Relaxed structures from a DFT study of these cases:
- (3-aminopropyl)triethoxysilane adsorbed on amorphous SiO2 with 4.1 OH per nm²
- the reaction APTES → SiC9H23NO3(H)* (in which the surface's O-H bond parts, with what it took from the surface in brackets; APTES = (3-aminopropyl)triethoxysilane) on amorphous SiO2 with 4.1 OH per nm²
- the reaction O-H* + APTES → O-Si(OEt)2(C3H8N)* + EtOH (APTES = (3-aminopropyl)triethoxysilane) on amorphous SiO2 with 4.1 OH per nm²
- the reaction APTES → C9H22NO3Si* + H* (by N-H scission, opening one of the surface's Si-O bonds; APTES = (3-aminopropyl)triethoxysilane) on amorphous SiO2 with 4.1 OH per nm²
- the reaction OH* + APTES → C9H22NO3Si* + H2O (APTES = (3-aminopropyl)triethoxysilane) on amorphous SiO2 with 4.1 OH per nm²

They can include metastable forms and reference structures, such as a clean host or a free molecule. Learned potentials proposed many of the starting structures, and made any amorphous part.

A slab (C7H29NO62Si30), relaxed in r2SCAN+rVV10 with the first 34 atoms held:
129
Lattice="12.0481 0 0 -0.1842 12.0409 0 0 0 32.5" pbc="T T F"
H 6.495 8.504 6
H 1.397 2.37 6.221
H 5.891 4.253 6.189
H 11.44 11.547 6.236
O 0.269 11.59 6.618
O 0.771 2.226 6.933
O 8.161 3.645 7.092
H 10.634 4.226 7.212
Si 6.606 3.958 7.436
Si 6.571 8.685 7.449
Si 0.771 0.764 7.654
O 7.192 10.182 7.744
H 2.94 4.14 7.884
Si 9.444 3.98 8.027
O 5.941 2.668 8.148
O 7.549 7.546 8.092
O 5.076 8.57 8.086
O 2.237 0.405 8.21
O 6.488 5.182 8.481
O 9.145 0.083 8.704
O 11.695 0.874 8.784
O 9.067 5.368 8.81
O 3.884 10.753 8.875
O 9.703 2.679 8.951
Si 7.654 6.183 8.968
Si 7.948 10.878 9
Si 3.326 0.06 9.346
Si 10.2 1.178 9.301
Si 4.285 9.267 9.312
O 8.806 9.659 9.647
O 2.968 8.441 9.835
O 6.863 11.426 10.101
O 5.329 9.28 10.562
O 2.308 11.819 10.685
Si 3.01 4.29 9.328
O 3.011 5.886 9.457
O 4.473 1.162 9.662
Si 5.366 2.515 9.668
O 4.377 3.741 9.992
O 1.795 3.578 10.138
O 7.332 6.422 10.538
Si 2.845 7.017 10.566
O 6.541 2.632 10.792
O 10.359 1.103 10.905
Si 9.206 9.481 11.211
O 1.395 6.772 11.262
O 10.693 10.011 11.476
O 11.744 3.271 11.599
O 4.129 7.025 11.574
Si 1.315 3.308 11.664
O 9.013 7.969 11.716
Si 7.11 11.491 11.704
O 9.052 3.177 11.801
Si 10.46 2.352 11.945
Si 4.965 8.394 11.907
O 7.959 0.866 12.032
Si 7.609 2.44 12.002
Si 7.673 7.086 11.966
Si 2.019 0.283 12.144
O 8.183 10.363 12.099
O 1.973 1.918 12.218
O 0.343 11.791 12.394
O 6.409 7.98 12.494
O 1.757 4.579 12.61
Si 1.213 6.119 12.744
O 5.871 11.314 12.728
O 3.977 9.256 12.846
Si 11.412 10.588 12.805
O 7.993 6.056 13.163
O 2.789 11.632 13.263
O 10.716 1.808 13.438
O 11.784 6.07 13.417
O 0.199 9.325 13.371
O 7.082 2.772 13.496
O 1.986 7.237 13.652
O 10.317 11.215 13.839
Si 3.383 10.28 13.949
Si 1.17 8.479 14.351
Si 5.957 11.274 14.379
Si 10.256 0.662 14.494
H 8.029 10.429 14.511
H 3.443 4.52 14.582
H 1.131 3.315 14.682
Si 8.335 6.413 14.722
O 8.697 0.978 14.789
Si 7.329 1.868 14.85
O 9.808 7.096 14.798
O 6.183 0.735 14.938
Si 11.314 6.539 14.922
O 2.284 9.518 14.871
O 7.148 10.279 14.874
O 4.585 10.658 14.94
H 7.099 8.264 15.169
O 7.216 7.334 15.41
O 0.215 7.76 15.444
H 3.314 2.362 15.629
O 8.436 5.018 15.567
C 1.266 3.062 15.739
C 3.365 4.499 15.673
H 2.83 6.47 15.674
O 11.11 0.666 15.849
H 0.953 2.02 15.834
H 9.34 4.828 15.861
O 11.316 5.284 15.938
H 7.518 3.7 16.032
C 2.754 3.174 16.102
H 4.385 4.581 16.071
N 2.489 5.604 16.069
O 7.207 2.781 16.158
H 11.007 1.457 16.421
Si 0.079 4.089 16.733
O 10.92 3.021 17.149
H 2.477 5.715 17.076
H 2.89 3.039 17.181
H 9.103 3.835 17.738
H 8.97 1.365 17.932
O 0.644 4.728 18.129
C 9.934 3.271 18.169
C 9.44 1.956 18.718
H 1.243 2.877 18.885
H 10.382 3.888 18.953
H 3.175 4.459 19.06
H 10.262 1.383 19.151
C 1.091 3.912 19.215
H 8.693 2.135 19.493
C 2.366 4.482 19.792
H 0.305 3.895 19.979
H 2.21 5.515 20.105
H 2.679 3.9 20.661

A slab (C7H29NO62Si30), relaxed in r2SCAN+rVV10 with the first 34 atoms held:
129
Lattice="12.0481 0 0 -0.1842 12.0409 0 0 0 32.5" pbc="T T F"
H 6.495 8.504 6
H 1.397 2.37 6.221
H 5.891 4.253 6.189
H 11.44 11.547 6.236
O 0.269 11.59 6.618
O 0.771 2.226 6.933
O 8.161 3.645 7.092
H 10.634 4.226 7.212
Si 6.606 3.958 7.436
Si 6.571 8.685 7.449
Si 0.771 0.764 7.654
O 7.192 10.182 7.744
H 2.94 4.14 7.884
Si 9.444 3.98 8.027
O 5.941 2.668 8.148
O 7.549 7.546 8.092
O 5.076 8.57 8.086
O 2.237 0.405 8.21
O 6.488 5.182 8.481
O 9.145 0.083 8.704
O 11.695 0.874 8.784
O 9.067 5.368 8.81
O 3.884 10.753 8.875
O 9.703 2.679 8.951
Si 7.654 6.183 8.968
Si 7.948 10.878 9
Si 3.326 0.06 9.346
Si 10.2 1.178 9.301
Si 4.285 9.267 9.312
O 8.806 9.659 9.647
O 2.968 8.441 9.835
O 6.863 11.426 10.101
O 5.329 9.28 10.562
O 2.308 11.819 10.685
Si 3.007 4.29 9.331
O 2.981 5.884 9.48
O 4.471 1.166 9.662
Si 5.365 2.517 9.67
O 4.382 3.75 9.987
O 1.803 3.561 10.139
O 7.317 6.417 10.535
Si 2.839 7.025 10.583
O 6.528 2.628 10.812
O 10.35 1.091 10.902
Si 9.199 9.469 11.214
O 1.399 6.816 11.304
O 10.689 9.983 11.495
O 11.731 3.269 11.559
O 4.131 7.031 11.579
Si 1.3 3.306 11.66
O 8.998 7.956 11.711
Si 7.111 11.488 11.704
O 9.049 3.176 11.784
Si 10.457 2.35 11.925
Si 4.959 8.402 11.911
O 7.964 0.861 12.036
Si 7.614 2.434 12.007
Si 7.651 7.083 11.962
Si 2.009 0.279 12.14
O 8.184 10.36 12.102
O 1.953 1.914 12.222
O 0.334 11.78 12.365
O 6.406 7.999 12.49
O 1.706 4.579 12.608
O 5.87 11.323 12.73
Si 1.186 6.119 12.761
Si 11.434 10.564 12.805
O 3.97 9.261 12.852
O 7.931 6.049 13.168
O 0.254 9.309 13.342
O 2.766 11.623 13.267
O 10.733 1.809 13.412
O 11.728 6.118 13.387
O 7.129 2.759 13.52
O 1.971 7.165 13.741
O 10.374 11.202 13.872
Si 3.375 10.281 13.959
H 4.747 3.391 14.379
Si 1.182 8.46 14.369
Si 5.963 11.276 14.381
Si 10.331 0.667 14.493
H 8.029 10.417 14.538
H 3.111 1.863 14.677
Si 8.246 6.472 14.718
O 9.707 7.202 14.724
O 8.77 0.949 14.813
Si 7.409 1.849 14.869
H 0.866 3.075 14.887
Si 11.199 6.622 14.859
O 2.292 9.503 14.89
O 7.136 10.254 14.864
O 4.578 10.688 14.94
O 6.253 0.726 14.956
H 7.029 8.338 15.138
N 4.218 3.535 15.23
H 1.89 4.428 15.321
O 7.121 7.402 15.375
O 0.148 7.788 15.429
C 3.478 2.325 15.597
O 8.371 5.118 15.622
C 1.306 3.6 15.745
O 11.255 0.747 15.801
H 4.897 3.757 15.948
H 9.282 4.956 15.916
O 11.142 5.388 15.899
H 7.595 3.708 16.035
H 4.1 1.576 16.102
O 7.331 2.773 16.173
H 11.167 1.555 16.35
C 2.283 2.676 16.478
H 1.78 1.754 16.788
Si -0.05 4.273 16.774
O 10.931 3.086 17.142
H 1.728 6.278 17.268
H 2.645 3.162 17.392
H 9.121 2.661 17.988
O 0.411 4.937 18.182
H 11.828 7.564 18.17
C 10.082 3.061 18.316
C 1.311 6.053 18.258
H 9.931 4.086 18.667
C 0.6 7.261 18.821
H 2.142 5.752 18.901
H 1.294 8.099 18.905
H 10.872 1.192 19.024
C 10.709 2.207 19.39
H 11.665 2.627 19.704
H 0.2 7.038 19.81
H 10.049 2.156 20.258

A slab (H12O60Si29), relaxed in r2SCAN+rVV10 with the first 34 atoms held:
101
Lattice="12.0481 0 0 -0.1842 12.0409 0 0 0 32.5" pbc="T T F"
H 6.495 8.504 6
H 1.397 2.37 6.221
H 5.891 4.253 6.189
H 11.44 11.547 6.236
O 0.269 11.59 6.618
O 0.771 2.226 6.933
O 8.161 3.645 7.092
H 10.634 4.226 7.212
Si 6.606 3.958 7.436
Si 6.571 8.685 7.449
Si 0.771 0.764 7.654
O 7.192 10.182 7.744
H 2.94 4.14 7.884
Si 9.444 3.98 8.027
O 5.941 2.668 8.148
O 7.549 7.546 8.092
O 5.076 8.57 8.086
O 2.237 0.405 8.21
O 6.488 5.182 8.481
O 9.145 0.083 8.704
O 11.695 0.874 8.784
O 9.067 5.368 8.81
O 3.884 10.753 8.875
O 9.703 2.679 8.951
Si 7.654 6.183 8.968
Si 7.948 10.878 9
Si 3.326 0.06 9.346
Si 10.2 1.178 9.301
Si 4.285 9.267 9.312
O 8.806 9.659 9.647
O 2.968 8.441 9.835
O 6.863 11.426 10.101
O 5.329 9.28 10.562
O 2.308 11.819 10.685
Si 3.018 4.284 9.325
O 3.014 5.881 9.455
O 4.471 1.164 9.66
Si 5.365 2.514 9.665
O 4.388 3.747 9.99
O 1.813 3.553 10.128
O 7.329 6.418 10.538
Si 2.853 7.015 10.56
O 6.536 2.628 10.792
O 10.358 1.099 10.902
O 1.402 6.783 11.25
Si 9.177 9.492 11.222
O 10.652 10.035 11.513
O 11.754 3.269 11.553
O 4.13 7.026 11.573
O 9.055 3.198 11.727
Si 1.323 3.286 11.652
O 9.017 7.969 11.695
Si 7.089 11.506 11.713
Si 10.458 2.376 11.903
Si 4.972 8.389 11.912
O 7.969 0.874 12.03
Si 7.628 2.45 11.977
Si 7.691 7.079 11.963
Si 1.992 0.263 12.138
O 8.13 10.349 12.105
O 1.964 1.897 12.221
O 0.307 11.793 12.362
O 6.407 7.945 12.508
O 1.763 4.556 12.593
Si 1.181 6.079 12.696
O 5.834 11.394 12.736
Si 11.4 10.592 12.828
O 4.008 9.233 12.892
O 8.046 6.045 13.15
O 11.716 6.026 13.283
O 2.714 11.564 13.26
O 10.678 1.863 13.408
O 0.186 9.32 13.378
O 7.161 2.817 13.484
O 1.919 7.139 13.702
O 10.365 11.254 13.903
Si 3.334 10.241 13.97
Si 1.093 8.405 14.359
Si 5.878 11.4 14.393
Si 10.292 0.721 14.482
Si 8.389 6.478 14.693
O 8.719 0.942 14.811
Si 7.406 1.928 14.845
H 7.63 8.697 14.798
O 6.182 0.866 14.944
Si 11.443 6.198 14.902
O 8.362 8.068 14.888
O 2.249 9.422 14.874
O 7.069 10.431 14.932
O 4.509 10.754 14.939
H 7.958 10.803 14.92
O 9.87 6.021 15.129
O 0.046 7.647 15.361
H 6.445 5.757 15.528
O 0.105 5.002 15.739
O 7.386 5.628 15.675
O 11.219 0.839 15.797
H 7.499 3.86 15.992
O 7.472 2.894 16.116
H 0.947 5.188 16.158
H 11.24 1.678 16.263

A slab (C9H33NO62Si30), relaxed in r2SCAN+rVV10 with the first 34 atoms held:
135
Lattice="12.0481 0 0 -0.1842 12.0409 0 0 0 32.5" pbc="T T F"
H 6.495 8.504 6
H 1.397 2.37 6.221
H 5.891 4.253 6.189
H 11.44 11.547 6.236
O 0.269 11.59 6.618
O 0.771 2.226 6.933
O 8.161 3.645 7.092
H 10.634 4.226 7.212
Si 6.606 3.958 7.436
Si 6.571 8.685 7.449
Si 0.771 0.764 7.654
O 7.192 10.182 7.744
H 2.94 4.14 7.884
Si 9.444 3.98 8.027
O 5.941 2.668 8.148
O 7.549 7.546 8.092
O 5.076 8.57 8.086
O 2.237 0.405 8.21
O 6.488 5.182 8.481
O 9.145 0.083 8.704
O 11.695 0.874 8.784
O 9.067 5.368 8.81
O 3.884 10.753 8.875
O 9.703 2.679 8.951
Si 7.654 6.183 8.968
Si 7.948 10.878 9
Si 3.326 0.06 9.346
Si 10.2 1.178 9.301
Si 4.285 9.267 9.312
O 8.806 9.659 9.647
O 2.968 8.441 9.835
O 6.863 11.426 10.101
O 5.329 9.28 10.562
O 2.308 11.819 10.685
Si 3.005 4.276 9.321
O 2.99 5.871 9.455
O 4.473 1.164 9.663
Si 5.367 2.515 9.675
O 4.38 3.747 9.983
O 1.804 3.525 10.113
O 7.33 6.412 10.538
Si 2.844 7.016 10.551
O 6.501 2.638 10.849
O 10.329 1.075 10.902
O 1.388 6.797 11.233
Si 9.183 9.49 11.22
O 11.727 3.231 11.526
O 4.136 7.021 11.542
O 10.657 10.034 11.512
Si 1.291 3.266 11.631
O 9.036 3.184 11.73
O 9.021 7.967 11.685
Si 7.083 11.493 11.713
Si 10.431 2.351 11.903
Si 4.978 8.376 11.905
Si 7.613 2.448 12.025
Si 7.703 7.07 11.963
Si 1.995 0.254 12.141
O 7.931 0.869 12.056
O 8.142 10.353 12.105
O 1.955 1.893 12.224
H 4.283 4.54 12.375
O 0.312 11.786 12.371
O 6.411 7.928 12.504
O 1.693 4.554 12.556
Si 1.143 6.087 12.671
O 5.826 11.342 12.73
Si 11.409 10.577 12.831
O 3.997 9.204 12.882
O 8.083 6.027 13.134
O 11.683 6.054 13.262
O 2.726 11.548 13.254
O 10.653 1.842 13.409
C 4.594 4.67 13.409
H 5.686 4.686 13.412
O 0.194 9.304 13.369
O 7.228 2.812 13.565
O 1.908 7.121 13.683
H 4.216 5.63 13.765
H 4.394 2.573 13.889
O 10.389 11.233 13.925
Si 3.332 10.212 13.964
C 4.097 3.549 14.286
H 3.005 3.561 14.358
Si 1.089 8.382 14.356
Si 5.883 11.345 14.385
Si 10.279 0.698 14.487
Si 8.415 6.456 14.687
O 8.704 0.873 14.808
H 7.687 8.648 14.826
O 6.168 0.815 14.925
Si 7.398 1.882 14.917
Si 11.461 6.169 14.9
O 8.454 8.055 14.853
O 2.245 9.402 14.874
O 7.078 10.39 14.934
O 4.515 10.702 14.937
H 7.968 10.756 14.871
H 6.55 5.313 15.213
O 9.89 5.976 15.156
O 0.045 7.633 15.361
H 3.27 1.117 15.542
O 4.686 3.685 15.576
O 7.331 5.694 15.632
O 0.182 4.981 15.682
O 11.2 0.865 15.808
H 1.122 5.07 15.924
H 1.776 0.265 15.984
H 11.17 1.717 16.252
N 7.419 2.783 16.331
H 7.56 3.782 16.293
C 2.634 0.815 16.376
H 1.568 2.689 16.512
O 2.878 5.195 16.733
H 3.215 0.151 17.017
Si 4.008 4.008 17.017
C 2.161 2.022 17.153
H 1.921 6.926 17.222
H 5.798 1.793 17.251
C 6.723 2.307 17.537
H 5.96 5.298 17.559
O 3.27 2.732 17.713
C 2.498 6.155 17.738
H 1.523 1.72 17.988
H 7.346 1.567 18.054
C 5.416 4.521 18.105
H 3.399 6.631 18.136
H 0.782 5.057 18.436
C 6.384 3.399 18.547
C 1.676 5.53 18.845
H 7.314 3.855 18.905
H 5.034 5.011 19.007
H 5.945 2.881 19.403
H 2.248 4.774 19.386
H 1.364 6.299 19.554

A slab (C9H33NO62Si30), relaxed in r2SCAN+rVV10 with the first 34 atoms held:
135
Lattice="12.0481 0 0 -0.1842 12.0409 0 0 0 32.5" pbc="T T F"
H 6.495 8.504 6
H 1.397 2.37 6.221
H 5.891 4.253 6.189
H 11.44 11.547 6.236
O 0.269 11.59 6.618
O 0.771 2.226 6.933
O 8.161 3.645 7.092
H 10.634 4.226 7.212
Si 6.606 3.958 7.436
Si 6.571 8.685 7.449
Si 0.771 0.764 7.654
O 7.192 10.182 7.744
H 2.94 4.14 7.884
Si 9.444 3.98 8.027
O 5.941 2.668 8.148
O 7.549 7.546 8.092
O 5.076 8.57 8.086
O 2.237 0.405 8.21
O 6.488 5.182 8.481
O 9.145 0.083 8.704
O 11.695 0.874 8.784
O 9.067 5.368 8.81
O 3.884 10.753 8.875
O 9.703 2.679 8.951
Si 7.654 6.183 8.968
Si 7.948 10.878 9
Si 3.326 0.06 9.346
Si 10.2 1.178 9.301
Si 4.285 9.267 9.312
O 8.806 9.659 9.647
O 2.968 8.441 9.835
O 6.863 11.426 10.101
O 5.329 9.28 10.562
O 2.308 11.819 10.685
Si 3.025 4.285 9.32
O 3.024 5.88 9.45
O 4.472 1.163 9.661
Si 5.366 2.513 9.668
O 4.39 3.746 9.995
O 1.816 3.54 10.103
O 7.332 6.415 10.537
Si 2.852 7.014 10.554
O 6.523 2.618 10.814
O 10.34 1.091 10.903
O 1.389 6.786 11.216
Si 9.168 9.487 11.225
O 11.742 3.266 11.504
O 10.635 10.047 11.527
Si 1.309 3.286 11.621
O 4.124 7.023 11.572
O 9.046 3.197 11.709
O 9.012 7.968 11.698
Si 7.08 11.506 11.708
Si 10.451 2.383 11.883
Si 4.975 8.381 11.913
Si 7.626 2.455 11.993
Si 7.694 7.061 11.973
Si 1.98 0.261 12.134
O 7.947 0.873 12.072
O 8.121 10.351 12.111
O 1.951 1.899 12.206
O 0.292 11.805 12.368
O 6.409 7.936 12.503
O 1.735 4.563 12.552
Si 1.154 6.089 12.664
O 5.808 11.376 12.705
Si 11.374 10.612 12.843
O 4.008 9.23 12.892
O 8.064 6.014 13.136
O 11.69 6.037 13.241
O 2.697 11.558 13.26
O 10.685 1.897 13.395
H 4.204 3.87 13.394
O 0.152 9.348 13.412
O 7.205 2.847 13.512
O 1.895 7.154 13.661
O 10.326 11.293 13.906
Si 3.322 10.229 13.967
Si 1.067 8.397 14.353
Si 5.867 11.378 14.357
Si 10.308 0.769 14.486
C 4.135 3.971 14.479
H 7.959 10.569 14.573
H 3.447 1.942 14.711
H 2.153 3.148 14.696
H 3.811 4.991 14.698
Si 8.355 6.427 14.706
O 6.167 0.86 14.878
O 8.759 1.049 14.88
Si 7.381 1.93 14.861
H 5.135 3.831 14.889
Si 11.439 6.159 14.873
O 8.337 8.032 14.881
H 7.526 8.553 14.917
O 2.237 9.408 14.872
O 7.063 10.43 14.902
O 4.497 10.761 14.936
C 3.171 2.947 15.04
O 9.866 5.992 15.107
O 0.031 7.62 15.347
H 7.16 4.755 15.71
O 0.133 4.958 15.653
O 7.278 5.727 15.669
O 11.287 0.904 15.766
H 11.585 1.783 16.016
H 0.981 5.12 16.126
N 7.249 2.934 16.246
O 3.155 2.904 16.469
H 8.152 3.222 16.613
H 2.341 7.381 16.819
H 5.461 2.096 16.942
H 5.449 5.189 17.005
O 2.421 5.351 17.034
C 6.384 2.486 17.37
Si 3.343 4.079 17.571
C 2.424 6.659 17.634
H 0.386 3.322 17.693
H 6.865 1.658 17.905
C 5.075 4.666 17.888
H 0.327 6.628 18.121
H 3.386 6.835 18.123
H 2.067 1.601 18.426
C 6.072 3.598 18.363
C 1.283 6.812 18.613
C 0.414 2.95 18.721
H 7.012 4.08 18.658
H 5.014 5.434 18.669
H 11.73 2.145 18.819
O 2.795 3.456 18.974
H 1.269 7.828 19.013
C 1.795 2.438 19.076
H 5.678 3.122 19.266
H 0.118 3.769 19.378
H 1.392 6.112 19.442
H 1.819 2.088 20.11

A slab (C9H35NO63Si30), relaxed in r2SCAN+rVV10 with the first 34 atoms held:
138
Lattice="12.0481 0 0 -0.1842 12.0409 0 0 0 32.5" pbc="T T F"
H 6.495 8.504 6
H 1.397 2.37 6.221
H 5.891 4.253 6.189
H 11.44 11.547 6.236
O 0.269 11.59 6.618
O 0.771 2.226 6.933
O 8.161 3.645 7.092
H 10.634 4.226 7.212
Si 6.606 3.958 7.436
Si 6.571 8.685 7.449
Si 0.771 0.764 7.654
O 7.192 10.182 7.744
H 2.94 4.14 7.884
Si 9.444 3.98 8.027
O 5.941 2.668 8.148
O 7.549 7.546 8.092
O 5.076 8.57 8.086
O 2.237 0.405 8.21
O 6.488 5.182 8.481
O 9.145 0.083 8.704
O 11.695 0.874 8.784
O 9.067 5.368 8.81
O 3.884 10.753 8.875
O 9.703 2.679 8.951
Si 7.654 6.183 8.968
Si 7.948 10.878 9
Si 3.326 0.06 9.346
Si 10.2 1.178 9.301
Si 4.285 9.267 9.312
O 8.806 9.659 9.647
O 2.968 8.441 9.835
O 6.863 11.426 10.101
O 5.329 9.28 10.562
O 2.308 11.819 10.685
Si 3.013 4.295 9.327
O 3.008 5.889 9.466
O 4.471 1.163 9.662
Si 5.364 2.515 9.668
O 4.378 3.744 9.99
O 1.798 3.579 10.132
O 7.319 6.416 10.535
Si 2.845 7.022 10.575
O 6.53 2.625 10.802
O 10.357 1.1 10.902
Si 9.192 9.468 11.217
O 1.399 6.793 11.273
O 10.677 9.996 11.503
Si 1.295 3.314 11.649
O 11.728 3.28 11.555
O 4.131 7.031 11.579
O 8.999 7.956 11.706
Si 7.111 11.497 11.705
O 9.042 3.185 11.782
Si 10.45 2.366 11.918
Si 4.97 8.395 11.91
O 7.979 0.866 12.016
Si 7.609 2.436 12.001
Si 7.663 7.068 11.97
Si 2.003 0.282 12.135
O 8.172 10.359 12.108
O 1.945 1.917 12.209
O 0.327 11.788 12.372
O 6.412 7.988 12.493
O 1.71 4.577 12.612
Si 1.169 6.125 12.742
O 5.872 11.359 12.742
Si 11.435 10.562 12.809
O 3.993 9.266 12.855
O 7.952 6.034 13.164
O 2.754 11.621 13.268
O 10.726 1.819 13.407
O 11.731 6.139 13.367
O 0.259 9.318 13.351
O 7.103 2.747 13.505
O 1.989 7.169 13.7
O 10.387 11.206 13.896
Si 3.368 10.274 13.951
Si 1.177 8.431 14.361
Si 5.949 11.304 14.392
Si 10.29 0.681 14.467
H 7.981 10.37 14.479
H 3.204 2.279 14.733
Si 8.316 6.426 14.723
O 9.737 7.23 14.696
O 8.732 0.936 14.778
H 1.54 3.939 14.842
Si 7.386 1.871 14.871
Si 11.205 6.547 14.902
O 2.294 9.483 14.884
O 7.11 10.273 14.881
O 4.555 10.714 14.945
O 6.218 0.751 14.992
H 1.681 1.458 14.959
H 7.023 8.232 15.14
O 7.152 7.311 15.403
O 0.174 7.754 15.428
C 2.417 2.089 15.468
O 8.53 5.071 15.592
O 11.159 0.924 15.808
C 1.776 3.43 15.775
H 9.502 4.996 15.841
O 11.117 5.315 15.88
H 7.713 3.717 16.032
H 11.758 0.251 16.209
H 11.992 2.533 16.176
O 7.349 2.807 16.159
H 3.697 0.572 16.267
H 2.449 4.073 16.345
H 11.94 4.242 16.342
H 10.692 9.984 16.277
N 0.498 3.327 16.528
C 3.028 1.346 16.661
O 0.714 11.506 17.12
H 3.69 2.021 17.22
H 0.903 9.451 17.187
C 10.876 9.997 17.353
H 3.259 10.269 17.402
H 0.663 3.128 17.515
H 10.572 9.024 17.742
C 0.289 10.224 17.651
H 10.253 10.768 17.811
H 5.173 11.833 17.817
Si 1.978 0.46 17.897
H 5.629 10.152 18.115
H 10.536 1.74 18.374
C 3.545 10.55 18.423
C 4.995 10.971 18.463
H 0.481 10.202 18.727
O 1.15 1.566 18.775
O 2.691 11.601 18.913
H 3.374 9.68 19.062
C 10.897 1.99 19.374
H 11.077 3.066 19.424
H 5.29 11.235 19.48
H 11.963 0.143 19.666
C 0.107 1.221 19.702
H 10.109 1.75 20.089
H 0.468 1.457 20.706

A slab (C9H35NO63Si30), relaxed in r2SCAN+rVV10 with the first 34 atoms held:
138
Lattice="12.0481 0 0 -0.1842 12.0409 0 0 0 32.5" pbc="T T F"
H 6.495 8.504 6
H 1.397 2.37 6.221
H 5.891 4.253 6.189
H 11.44 11.547 6.236
O 0.269 11.59 6.618
O 0.771 2.226 6.933
O 8.161 3.645 7.092
H 10.634 4.226 7.212
Si 6.606 3.958 7.436
Si 6.571 8.685 7.449
Si 0.771 0.764 7.654
O 7.192 10.182 7.744
H 2.94 4.14 7.884
Si 9.444 3.98 8.027
O 5.941 2.668 8.148
O 7.549 7.546 8.092
O 5.076 8.57 8.086
O 2.237 0.405 8.21
O 6.488 5.182 8.481
O 9.145 0.083 8.704
O 11.695 0.874 8.784
O 9.067 5.368 8.81
O 3.884 10.753 8.875
O 9.703 2.679 8.951
Si 7.654 6.183 8.968
Si 7.948 10.878 9.001
Si 3.326 0.06 9.347
Si 10.2 1.178 9.301
Si 4.285 9.267 9.312
O 8.806 9.659 9.647
O 2.968 8.441 9.835
O 6.863 11.426 10.101
O 5.329 9.28 10.562
O 2.308 11.819 10.685
Si 3.013 4.295 9.327
O 3.009 5.889 9.465
O 4.471 1.163 9.663
Si 5.364 2.516 9.667
O 4.379 3.744 9.99
O 1.798 3.581 10.134
O 7.319 6.416 10.536
Si 2.845 7.021 10.574
O 6.53 2.625 10.802
O 10.357 1.1 10.902
Si 9.191 9.469 11.217
O 1.399 6.792 11.273
O 10.676 9.997 11.505
O 11.728 3.281 11.554
O 4.13 7.031 11.579
Si 1.295 3.314 11.65
O 8.999 7.956 11.706
Si 7.11 11.497 11.705
O 9.042 3.185 11.783
Si 10.45 2.367 11.917
Si 4.97 8.395 11.909
O 7.979 0.866 12.017
Si 7.608 2.436 12.001
Si 7.663 7.068 11.971
Si 2.003 0.282 12.135
O 8.172 10.359 12.109
O 1.945 1.917 12.209
O 0.328 11.788 12.373
O 6.412 7.987 12.494
O 1.709 4.576 12.615
Si 1.169 6.125 12.742
O 5.871 11.359 12.741
Si 11.434 10.563 12.811
O 3.993 9.266 12.855
O 7.953 6.033 13.164
O 2.755 11.622 13.268
O 10.726 1.82 13.406
O 11.731 6.139 13.368
O 0.256 9.318 13.354
O 7.102 2.747 13.505
O 1.989 7.17 13.7
O 10.386 11.208 13.897
Si 3.368 10.274 13.95
Si 1.176 8.431 14.362
Si 5.949 11.303 14.391
Si 10.29 0.683 14.467
H 7.981 10.368 14.476
H 3.204 2.294 14.735
Si 8.316 6.424 14.723
O 9.737 7.229 14.698
O 8.732 0.94 14.779
Si 7.384 1.872 14.871
H 1.54 3.95 14.856
Si 11.206 6.546 14.904
O 2.293 9.485 14.883
O 7.11 10.273 14.88
O 4.555 10.713 14.945
O 6.217 0.751 14.992
H 1.682 1.468 14.957
H 7.022 8.229 15.14
O 7.152 7.308 15.404
O 0.174 7.753 15.43
C 2.418 2.097 15.47
O 8.531 5.069 15.592
O 11.159 0.928 15.808
C 1.775 3.435 15.786
H 9.504 4.994 15.84
O 11.118 5.313 15.88
H 7.71 3.716 16.033
H 11.757 0.256 16.212
H 11.992 2.536 16.184
O 7.343 2.808 16.159
H 3.693 0.57 16.258
H 11.939 4.245 16.349
H 10.687 9.999 16.288
H 2.449 4.075 16.36
N 0.497 3.329 16.538
C 3.031 1.348 16.657
O 0.71 11.518 17.133
H 3.7 2.018 17.213
H 0.903 9.463 17.187
C 10.876 10.006 17.363
H 3.256 10.269 17.392
H 0.662 3.13 17.525
H 10.572 9.032 17.748
C 0.289 10.233 17.657
H 10.254 10.775 17.828
H 5.179 11.821 17.795
Si 1.987 0.466 17.901
H 5.629 10.139 18.093
H 10.557 1.572 18.383
C 3.549 10.546 18.411
C 5.001 10.961 18.443
H 0.485 10.204 18.733
O 1.175 1.576 18.789
O 2.703 11.601 18.908
H 3.378 9.677 19.051
C 10.899 1.898 19.367
H 11.01 2.985 19.356
H 5.301 11.225 19.458
C 0.153 1.228 19.738
H 0.028 0.14 19.774
H 10.125 1.651 20.096
H 0.499 1.55 20.723
